Relaxed structures from a DFT study of vanadium (V, which isn't a vacancy) on Si's site in SiO2 (P3221)

They can include metastable forms and reference structures, such as a clean host or a free molecule. Learned potentials proposed many of the starting structures, and made any amorphous part.

A periodic cell (O96Si47V, charge +1), relaxed in r2SCAN:
144
Lattice="-12.2978 4.2601 0 -2.4596 -12.7802 0 7.3787 4.2601 10.8319" pbc="T T T"
Si -13.452 -6.255 0.013
Si -11.005 -1.995 0.012
O -4.588 -10.276 0.623
O -11.986 -6.021 0.643
O -7.072 -6.019 0.636
O -2.158 -6.025 0.626
O -4.615 -1.771 0.631
O -9.546 -1.741 0.65
O -12.03 2.502 0.587
O -7.003 2.538 0.622
O -9.428 1.739 1.131
O -2.14 -11.029 1.188
O -9.526 -6.771 1.166
O -4.615 -6.759 1.163
O -12 -2.488 1.189
O -7.079 -2.492 1.164
O -2.16 -2.504 1.158
O -4.573 1.764 1.184
Si -3.611 -10.785 1.806
Si -1.182 -6.553 1.796
Si -10.978 -6.51 1.803
Si -6.074 -6.52 1.806
Si -8.537 -2.254 1.806
Si -3.63 -2.268 1.809
V -10.971 1.962 1.806
Si -6.032 2.007 1.816
O -6.596 -7.903 2.45
O -1.7 -7.938 2.428
O -4.131 -3.656 2.446
O -9.059 -3.635 2.449
O -6.602 0.628 2.423
O -1.676 0.599 2.425
O -11.509 -7.901 2.454
O 0.749 -3.746 2.481
O -3.564 -9.685 2.989
O -10.916 -5.408 2.981
O -6.009 -5.405 2.976
O -1.156 -5.446 2.99
O -8.477 -1.123 2.962
O -3.55 -1.15 2.969
O 1.389 -1.111 3.025
O -6.001 3.117 2.985
Si -7.523 -8.512 3.624
Si -2.635 -8.524 3.613
Si -9.981 -4.258 3.619
Si -5.073 -4.261 3.616
Si -7.527 0.013 3.6
Si -2.614 0.002 3.599
Si -0.247 -4.337 3.691
Si -9.936 4.336 3.675
O -3.56 -7.364 4.241
O -6.003 -3.101 4.241
O -1.116 -3.115 4.246
O -8.473 1.172 4.221
O -3.545 1.153 4.234
O -8.466 -7.371 4.264
O -10.927 -3.117 4.258
O 1.374 1.179 4.273
O -1.696 -9.111 4.792
O -9.043 -4.866 4.785
O -4.135 -4.866 4.787
O 0.737 -4.9 4.82
O -6.601 -0.6 4.771
O -1.669 -0.612 4.761
O -4.134 3.65 4.791
O -9.037 3.658 4.813
Si -8.525 -6.251 5.429
Si -3.607 -6.254 5.417
Si 1.313 -6.282 5.441
Si -6.071 -1.986 5.408
Si -1.164 -1.989 5.424
Si -8.52 2.25 5.428
Si -3.607 2.259 5.412
Si 1.298 2.301 5.445
O -2.133 -6.023 6.043
O 0.314 -1.779 6.03
O -9.522 -1.743 6.048
O -4.61 -1.743 6.047
O -2.144 2.493 6.048
O -7.064 -6.02 6.072
O -7.059 2.474 6.058
O 2.771 2.525 6.053
O -4.595 -6.754 6.596
O 0.325 -6.781 6.613
O -7.065 -2.494 6.578
O -2.156 -2.486 6.592
O 2.764 -2.52 6.573
O -4.597 1.738 6.579
O 0.312 1.773 6.608
O -7.072 6.033 6.594
Si -6.059 -6.526 7.23
Si -1.147 -6.533 7.222
Si -8.525 -2.256 7.216
Si 1.303 -2.276 7.214
Si -3.623 -2.245 7.222
Si -6.056 1.969 7.222
Si -1.162 1.995 7.228
Si 3.761 2.007 7.222
O -1.669 -7.933 7.83
O 0.768 -3.658 7.848
O -9.07 -3.644 7.836
O -4.148 -3.636 7.852
O -6.585 0.59 7.865
O -1.686 0.612 7.866
O 3.23 0.621 7.85
O -4.119 4.866 7.871
O -5.995 -5.421 8.414
O -1.096 -5.425 8.401
O 3.832 -5.417 8.396
O 1.366 -1.152 8.372
O -3.565 -1.139 8.397
O -5.991 3.09 8.386
O -1.109 3.115 8.396
O 3.807 3.123 8.391
Si 2.278 -8.494 8.999
Si -0.159 -4.263 9.027
Si -5.075 -4.247 9.02
Si -7.532 -0.007 9.032
Si -2.623 0.004 9.036
Si 2.297 -0.003 9.015
Si -5.067 4.243 9.016
Si -0.135 4.242 9.003
O -6.028 5.395 9.631
O -1.044 5.432 9.624
O 1.359 -7.347 9.652
O -6.014 -3.121 9.683
O -1.097 -3.113 9.657
O 3.825 -3.116 9.653
O 1.357 1.138 9.659
O -3.559 1.157 9.673
O -4.123 -4.851 10.198
O 0.779 -4.859 10.203
O -6.604 -0.614 10.21
O -1.692 -0.612 10.203
O 3.238 -0.614 10.18
O 0.785 3.644 10.185
O -4.157 3.664 10.223
O 5.671 3.659 10.171
Si 1.321 -6.24 10.831
Si -1.152 -1.998 10.828
Si 3.754 -2.001 10.82
Si 1.3 2.254 10.825
Si 6.133 2.253 10.769
Si -1.039 6.565 10.753

A periodic cell (O96Si47V, net moment 1 μB), relaxed in r2SCAN:
144
Lattice="-12.2978 4.2601 0 -2.4596 -12.7802 0 7.3787 4.2601 10.8319" pbc="T T T"
Si -3.605 -6.265 0.017
Si -8.504 -6.24 0.005
Si -1.188 -1.991 0.022
O -4.628 -10.304 0.505
O -11.846 -5.982 0.559
O -7.027 -6.011 0.612
O -2.141 -6.019 0.646
O -9.536 -1.758 0.64
O -4.626 -1.757 0.643
O -7.084 2.486 0.636
O -12.022 2.515 0.652
O -4.621 1.758 1.146
O -1.904 -11.059 1.234
O -9.453 -6.751 1.212
O -4.592 -6.761 1.197
O -11.986 -2.515 1.168
O -7.081 -2.502 1.156
O -2.183 -2.501 1.192
O -9.552 1.769 1.156
V -3.566 -10.864 1.806
Si -10.936 -6.505 1.796
Si -6.067 -6.532 1.806
Si -1.144 -6.522 1.814
Si -8.535 -2.258 1.806
Si -3.656 -2.302 1.816
Si -11.005 2.021 1.806
Si -6.077 1.989 1.799
O -11.5 -7.881 2.421
O -6.606 -7.924 2.415
O -4.184 -3.71 2.4
O -1.768 0.379 2.378
O -6.587 0.603 2.444
O -1.672 -7.899 2.467
O -9.05 -3.639 2.457
O 0.784 -3.623 2.456
O -10.923 -5.392 2.969
O -6.038 -5.44 3
O -1.071 -5.403 2.976
O -8.467 -1.14 2.972
O 1.373 -1.111 2.96
O -6.015 3.105 2.966
O -3.52 -9.664 3.107
O -3.654 -1.253 3.053
Si -7.529 -8.531 3.595
Si -9.985 -4.254 3.622
Si -5.102 -4.275 3.608
Si -0.142 -4.254 3.618
Si -2.693 -0.091 3.629
Si -7.528 0.002 3.614
Si -9.98 4.294 3.591
Si -2.581 -8.482 3.67
O -8.456 -7.382 4.243
O -6.023 -3.108 4.231
O -3.572 1.125 4.221
O -8.461 1.159 4.239
O 1.383 1.185 4.23
O -3.533 -7.334 4.275
O -10.918 -3.11 4.27
O -1.089 -3.117 4.258
O -1.621 -9.078 4.829
O -9.057 -4.885 4.785
O 0.799 -4.865 4.782
O -4.16 -4.848 4.791
O -6.603 -0.613 4.789
O -1.735 -0.635 4.81
O -4.127 3.631 4.753
O -9.052 3.664 4.758
Si -8.523 -6.27 5.414
Si -3.618 -6.22 5.438
Si 1.312 -6.248 5.432
Si -6.074 -2.004 5.413
Si -1.161 -2.007 5.429
Si -3.62 2.241 5.395
Si -8.536 2.277 5.404
Si 1.324 2.28 5.42
O 0.3 -1.734 6.05
O -2.16 2.464 6.039
O -7.063 -6.024 6.051
O -2.151 -5.977 6.057
O -9.529 -1.752 6.08
O -4.612 -1.771 6.056
O -7.082 2.505 6.06
O 2.79 2.476 6.057
O -4.606 -6.736 6.609
O 0.301 -6.738 6.594
O -7.071 -2.519 6.579
O -2.143 -2.524 6.601
O 2.754 -2.489 6.563
O -4.624 1.756 6.566
O 0.311 1.762 6.569
O -7.052 5.993 6.584
Si -6.076 -6.511 7.234
Si -1.165 -6.503 7.222
Si -8.523 -2.269 7.236
Si -3.608 -2.271 7.222
Si 1.298 -2.254 7.211
Si -6.076 2.004 7.222
Si -1.153 1.986 7.208
Si 3.784 1.966 7.222
O -4.121 -3.666 7.843
O 0.758 -3.64 7.835
O -1.694 -7.89 7.851
O 3.237 -7.908 7.876
O -6.588 0.622 7.878
O -1.662 0.604 7.866
O 3.255 0.584 7.86
O -4.141 4.89 7.881
O -6.027 -5.387 8.394
O -1.127 -5.386 8.387
O 3.865 -5.418 8.405
O -3.539 -1.152 8.388
O 1.369 -1.155 8.393
O -6.008 3.126 8.384
O -1.097 3.116 8.364
O 3.839 3.082 8.387
Si 2.282 -8.527 9.024
Si -5.06 -4.258 9.015
Si -0.183 -4.237 9.006
Si -7.51 -0.005 9.049
Si -2.606 -0.002 9.031
Si 2.313 -0.014 9.03
Si -5.083 4.271 9.04
Si -0.164 4.26 9.012
O 1.293 -7.396 9.615
O -5.962 -3.075 9.635
O -1.101 -3.081 9.654
O 3.838 -3.131 9.691
O 1.38 1.141 9.659
O -3.546 1.152 9.655
O -6.027 5.411 9.686
O -1.106 5.396 9.663
O -4.134 -4.875 10.186
O 0.739 -4.867 10.169
O -6.567 -0.604 10.223
O -1.676 -0.598 10.213
O 3.242 -0.628 10.201
O -4.152 3.646 10.205
O 0.774 3.64 10.174
O 5.661 3.654 10.214
Si 1.257 -6.266 10.774
Si -5.953 -1.973 10.815
Si -3.616 2.26 10.831
Si 1.298 2.26 10.822
Si -1.164 6.516 10.826

A periodic cell (O96Si47V, charge -1, net moment 2 μB), relaxed in r2SCAN:
144
Lattice="-12.2978 4.2601 0 -2.4596 -12.7802 0 7.3787 4.2601 10.8319" pbc="T T T"
Si -6.033 -10.509 0.015
Si -8.475 -6.281 0.04
V -13.401 -6.158 0.003
O -6.983 -6.013 0.602
O -2.165 -6.006 0.583
O -11.663 -5.871 0.614
O -4.628 -1.776 0.646
O -12 2.48 0.635
O -7.076 2.516 0.616
O -4.582 -10.294 0.665
O -9.56 -1.784 0.652
O -4.569 -6.763 1.18
O -12.016 -2.538 1.162
O -7.087 -2.5 1.153
O -2.168 -2.495 1.167
O -9.529 1.766 1.153
O -4.611 1.788 1.16
O -9.347 -6.802 1.296
O -2.136 -11.087 1.404
Si -10.864 -6.506 1.821
Si -6.035 -6.529 1.805
Si -1.193 -6.546 1.76
Si -8.541 -2.264 1.809
Si -3.63 -2.282 1.814
Si -10.989 2.001 1.796
Si -6.077 2.021 1.783
Si -3.615 -10.805 1.876
O -11.505 -7.888 2.392
O -6.579 -7.908 2.439
O -1.732 -7.916 2.416
O -11.5 0.61 2.438
O -6.599 0.632 2.419
O -4.137 -3.673 2.455
O -9.034 -3.649 2.465
O -1.801 0.617 2.478
O -1.104 -5.411 2.92
O 1.37 -1.134 2.95
O -3.649 -9.657 3.039
O -6.001 -5.422 2.986
O -3.6 -1.189 3.005
O -8.46 -1.134 2.963
O -6.016 3.132 2.956
O -10.808 -5.492 3.096
Si -7.525 -8.516 3.602
Si -2.648 -8.528 3.599
Si -5.074 -4.271 3.631
Si -0.16 -4.28 3.577
Si -7.514 0.011 3.596
Si -2.682 -0.028 3.648
Si -9.992 4.297 3.552
Si -9.926 -4.278 3.658
O -3.537 -7.342 4.234
O -1.083 -3.124 4.221
O -8.446 1.154 4.247
O 1.373 1.156 4.241
O -8.449 -7.369 4.255
O -10.886 -3.14 4.28
O -6.01 -3.12 4.26
O -3.63 1.088 4.322
O -6.556 -0.607 4.74
O -9.06 3.673 4.721
O -1.691 -9.127 4.763
O -4.157 -4.878 4.816
O 0.758 -4.907 4.75
O -8.949 -4.834 4.822
O -1.713 -0.64 4.79
O -4.135 3.627 4.762
Si -8.498 -6.258 5.428
Si -3.609 -6.267 5.43
Si 1.312 -6.264 5.421
Si -6.067 -1.988 5.419
Si -1.157 -2.022 5.403
Si -3.647 2.249 5.443
Si -8.531 2.308 5.378
Si 1.294 2.269 5.402
O 0.3 -1.763 6.043
O -7.072 2.607 5.999
O -7.034 -6.079 6.069
O -2.153 -6.01 6.074
O -4.606 -1.78 6.07
O -9.545 -1.717 6.078
O -2.184 2.464 6.086
O 2.746 2.511 6.064
O 2.769 -2.451 6.55
O -4.589 -6.852 6.573
O 0.306 -6.773 6.579
O -2.142 -2.556 6.561
O -7.094 -2.447 6.571
O -4.654 1.798 6.619
O 0.289 1.758 6.565
O -7.075 6.04 6.572
Si -6.043 -6.612 7.228
Si -1.145 -6.519 7.231
Si -3.6 -2.328 7.217
Si -8.537 -2.213 7.249
Si 1.315 -2.235 7.211
Si -6.14 2.039 7.193
Si -1.161 1.975 7.238
Si 3.764 2.018 7.216
O -6.759 0.661 7.727
O -4.095 -3.744 7.799
O -4.15 4.788 7.845
O -1.675 -7.902 7.869
O 3.241 -7.876 7.859
O 0.801 -3.619 7.861
O -1.655 0.588 7.895
O 3.257 0.635 7.875
O -5.952 -5.528 8.401
O -1.047 -5.405 8.395
O 3.787 -5.367 8.42
O -3.499 -1.216 8.388
O 1.371 -1.107 8.368
O -6.083 3.112 8.403
O -1.08 3.107 8.393
O 3.831 3.142 8.374
Si 2.318 -8.504 9.024
Si -5.094 -4.278 8.976
Si -0.113 -4.255 9.035
Si 2.293 0.038 9.029
Si -7.615 0.119 9.003
Si -5.097 4.222 9.03
Si -0.161 4.27 9.03
Si -2.592 -0.061 9.053
O -6.076 -3.134 9.441
O 3.688 -2.96 9.533
O 1.343 1.199 9.625
O 1.38 -7.372 9.682
O -1.061 -3.134 9.696
O -3.534 1.094 9.667
O -6.005 5.391 9.668
O -1.1 5.421 9.652
O 0.839 -4.865 10.187
O -4.153 -4.85 10.182
O -1.644 -0.65 10.222
O -6.67 -0.268 10.209
O -4.164 3.588 10.184
O 5.7 3.632 10.18
O 0.769 3.676 10.214
O 3.183 -0.534 10.253
Si 3.735 -1.956 10.798
Si -3.634 2.207 10.83
Si 1.29 2.278 10.827
Si 6.218 2.254 10.829
Si -1.166 6.552 10.812
